Relaxed crystal structures

Co15AuGa16 (Fm-3m), relaxed in r2SCAN:
{"group": "Fm-3m", "cell": {"a": 11.54}, "sites": [["Au", "4a", 0, 0, 0], ["Co", "4b", 0.5, 0.5, 0.5], ["Co", "8c", 0.25, 0.25, 0.25], ["Co", "24d", 0, 0.25, 0.25], ["Co", "24e", 0.2484, 0, 0], ["Ga", "32f", 0.1309, 0.1309, 0.1309], ["Ga", "32f", 0.3761, 0.3761, 0.3761]]}

HfCo15Ga16 (Fm-3m), relaxed in r2SCAN:
{"group": "Fm-3m", "cell": {"a": 11.583}, "sites": [["Hf", "4a", 0, 0, 0], ["Co", "4b", 0.5, 0.5, 0.5], ["Co", "8c", 0.25, 0.25, 0.25], ["Co", "24d", 0, 0.25, 0.25], ["Co", "24e", 0.243, 0, 0], ["Ga", "32f", 0.1333, 0.1333, 0.1333], ["Ga", "32f", 0.3765, 0.3765, 0.3765]]}

Co15Ga16Sn (Fm-3m), relaxed in r2SCAN:
{"group": "Fm-3m", "cell": {"a": 11.61}, "sites": [["Sn", "4a", 0, 0, 0], ["Co", "4b", 0.5, 0.5, 0.5], ["Co", "8c", 0.25, 0.25, 0.25], ["Co", "24d", 0, 0.25, 0.25], ["Co", "24e", 0.2457, 0, 0], ["Ga", "32f", 0.1341, 0.1341, 0.1341], ["Ga", "32f", 0.3769, 0.3769, 0.3769]]}

Co15Ga17 (I4/mmm), relaxed in r2SCAN:
{"group": "I4/mmm", "cell": {"a": 8.252, "c": 11.215}, "sites": [["Co", "2a", 0, 0, 0], ["Co", "4c", 0, 0.5, 0], ["Co", "4d", 0, 0.5, 0.25], ["Co", "4e", 0, 0, 0.263], ["Co", "8f", 0.25, 0.25, 0.25], ["Co", "8h", 0.2494, 0.2494, 0], ["Ga", "2b", 0, 0, 0.5], ["Ga", "16n", 0, 0.2459, 0.1257], ["Ga", "16n", 0, 0.2627, 0.3713]]}

Hf3Co34Ga33 (P4/m), relaxed in r2SCAN:
{"group": "P4/m", "cell": {"a": 6.437, "c": 20.447}, "sites": [["Hf", "1a", 0, 0, 0], ["Co", "4j", 0.1958, 0.388, 0], ["Ga", "8l", 0.3202, 0.1105, 0.0767], ["Ga", "2h", 0.5, 0.5, 0.0725], ["Co", "2g", 0, 0, 0.1404], ["Co", "8l", 0.1942, 0.3923, 0.1456], ["Ga", "8l", 0.2972, 0.1001, 0.2183], ["Hf", "2h", 0.5, 0.5, 0.2183], ["Co", "2g", 0, 0, 0.2898], ["Co", "8l", 0.1913, 0.3974, 0.2909], ["Ga", "8l", 0.2986, 0.103, 0.3612], ["Ga", "2h", 0.5, 0.5, 0.3595], ["Co", "2g", 0, 0, 0.4305], ["Co", "8l", 0.1996, 0.4004, 0.4303], ["Ga", "4k", 0.2998, 0.1004, 0.5], ["Ga", "1d", 0.5, 0.5, 0.5]]}

Lu3Co34Ga33 (P4/m), relaxed in r2SCAN:
{"group": "P4/m", "cell": {"a": 6.459, "c": 20.472}, "sites": [["Lu", "1a", 0, 0, 0], ["Co", "4j", 0.1971, 0.3953, 0], ["Ga", "8l", 0.3212, 0.1132, 0.0772], ["Ga", "2h", 0.5, 0.5, 0.0729], ["Co", "2g", 0, 0, 0.1428], ["Co", "8l", 0.1881, 0.3883, 0.1452], ["Ga", "8l", 0.2975, 0.1004, 0.2191], ["Lu", "2h", 0.5, 0.5, 0.2183], ["Co", "2g", 0, 0, 0.291], ["Co", "8l", 0.1866, 0.395, 0.2927], ["Ga", "8l", 0.2985, 0.1041, 0.3618], ["Ga", "2h", 0.5, 0.5, 0.3598], ["Co", "2g", 0, 0, 0.4309], ["Co", "8l", 0.1996, 0.4007, 0.4309], ["Ga", "4k", 0.2997, 0.1004, 0.5], ["Ga", "1d", 0.5, 0.5, 0.5]]}

LuCo15Ga16 (Fm-3m), relaxed in r2SCAN:
{"group": "Fm-3m", "cell": {"a": 11.598}, "sites": [["Lu", "4a", 0, 0, 0], ["Co", "4b", 0.5, 0.5, 0.5], ["Co", "8c", 0.25, 0.25, 0.25], ["Co", "24d", 0, 0.25, 0.25], ["Co", "24e", 0.2466, 0, 0], ["Ga", "32f", 0.1337, 0.1337, 0.1337], ["Ga", "32f", 0.3767, 0.3767, 0.3767]]}

Zr3Co34Ga33 (P4/m), relaxed in r2SCAN:
{"group": "P4/m", "cell": {"a": 6.445, "c": 20.483}, "sites": [["Zr", "1a", 0, 0, 0], ["Co", "4j", 0.1961, 0.3901, 0], ["Ga", "8l", 0.3207, 0.1112, 0.0771], ["Ga", "2h", 0.5, 0.5, 0.0725], ["Co", "2g", 0, 0, 0.1413], ["Co", "8l", 0.1932, 0.3917, 0.1458], ["Ga", "8l", 0.2967, 0.0994, 0.2188], ["Zr", "2h", 0.5, 0.5, 0.2184], ["Co", "2g", 0, 0, 0.2904], ["Co", "8l", 0.1907, 0.3973, 0.2914], ["Ga", "8l", 0.2986, 0.1032, 0.3615], ["Ga", "2h", 0.5, 0.5, 0.36], ["Co", "2g", 0, 0, 0.4307], ["Co", "8l", 0.1995, 0.4004, 0.4305], ["Ga", "4k", 0.2998, 0.1004, 0.5], ["Ga", "1d", 0.5, 0.5, 0.5]]}

Zr3Co39Ga38 (P4/m), relaxed in r2SCAN:
{"group": "P4/m", "cell": {"a": 6.507, "c": 22.814}, "sites": [["Zr", "1a", 0, 0, 0], ["Co", "4j", 0.1953, 0.3864, 0], ["Ga", "8l", 0.3233, 0.1121, 0.0678], ["Ga", "2h", 0.5, 0.5, 0.0634], ["Co", "2g", 0, 0, 0.1233], ["Co", "8l", 0.1925, 0.3904, 0.1289], ["Ga", "8l", 0.2977, 0.1004, 0.1921], ["Zr", "2h", 0.5, 0.5, 0.1918], ["Co", "2g", 0, 0, 0.2551], ["Co", "8l", 0.1911, 0.3978, 0.2567], ["Ga", "8l", 0.2982, 0.1031, 0.3173], ["Ga", "2h", 0.5, 0.5, 0.3167], ["Co", "2g", 0, 0, 0.3782], ["Co", "8l", 0.1989, 0.4, 0.3781], ["Ga", "8l", 0.2998, 0.1001, 0.4392], ["Ga", "2h", 0.5, 0.5, 0.4387], ["Co", "1b", 0, 0, 0.5], ["Co", "4k", 0.2005, 0.4008, 0.5]]}

UCo15Ga16 (Fm-3m), relaxed in r2SCAN:
{"group": "Fm-3m", "cell": {"a": 11.666}, "sites": [["U", "4a", 0, 0, 0], ["Co", "4b", 0.5, 0.5, 0.5], ["Co", "8c", 0.25, 0.25, 0.25], ["Co", "24d", 0, 0.25, 0.25], ["Co", "24e", 0.2405, 0, 0], ["Ga", "32f", 0.1367, 0.1367, 0.1367], ["Ga", "32f", 0.3768, 0.3768, 0.3768]]}

UCo15Ga16 (Fm-3m), no spin, relaxed in r2SCAN:
{"group": "Fm-3m", "cell": {"a": 11.609}, "sites": [["U", "4a", 0, 0, 0], ["Co", "4b", 0.5, 0.5, 0.5], ["Co", "8c", 0.25, 0.25, 0.25], ["Co", "24d", 0, 0.25, 0.25], ["Co", "24e", 0.2435, 0, 0], ["Ga", "32f", 0.1362, 0.1362, 0.1362], ["Ga", "32f", 0.3777, 0.3777, 0.3777]]}

Zr3Co39Ga38 (P4), relaxed in r2SCAN:
{"group": "P4", "cell": {"a": 6.442, "c": 23.38}, "sites": [["Ga", "1a", 0, 0, 0], ["Co", "4d", 0.1958, 0.3927, 0], ["Ga", "4d", 0.3135, 0.1085, 0.0647], ["Ga", "1b", 0.5, 0.5, 0.0628], ["Co", "1a", 0, 0, 0.1227], ["Co", "4d", 0.1922, 0.392, 0.125], ["Ga", "4d", 0.2977, 0.1005, 0.1892], ["Zr", "1b", 0.5, 0.5, 0.1893], ["Co", "1a", 0, 0, 0.2519], ["Co", "4d", 0.1897, 0.3974, 0.2529], ["Ga", "4d", 0.2964, 0.1062, 0.3142], ["Ga", "1b", 0.5, 0.5, 0.314], ["Co", "1a", 0, 0, 0.3765], ["Co", "4d", 0.1894, 0.3987, 0.375], ["Ga", "4d", 0.2971, 0.1018, 0.4393], ["Zr", "1b", 0.5, 0.5, 0.4388], ["Co", "1a", 0, 0, 0.5021], ["Co", "4d", 0.1904, 0.3987, 0.5031], ["Ga", "4d", 0.298, 0.1036, 0.5643], ["Ga", "1b", 0.5, 0.5, 0.5633], ["Co", "1a", 0, 0, 0.6249], ["Co", "4d", 0.1987, 0.4007, 0.625], ["Ga", "4d", 0.2985, 0.1034, 0.6856], ["Ga", "1b", 0.5, 0.5, 0.6866], ["Co", "1a", 0, 0, 0.7477], ["Co", "4d", 0.1907, 0.397, 0.747], ["Ga", "4d", 0.2977, 0.1002, 0.8106], ["Zr", "1b", 0.5, 0.5, 0.8109], ["Co", "1a", 0, 0, 0.8771], ["Co", "4d", 0.192, 0.3919, 0.8749], ["Ga", "4d", 0.3135, 0.1086, 0.9352], ["Ga", "1b", 0.5, 0.5, 0.9372]]}
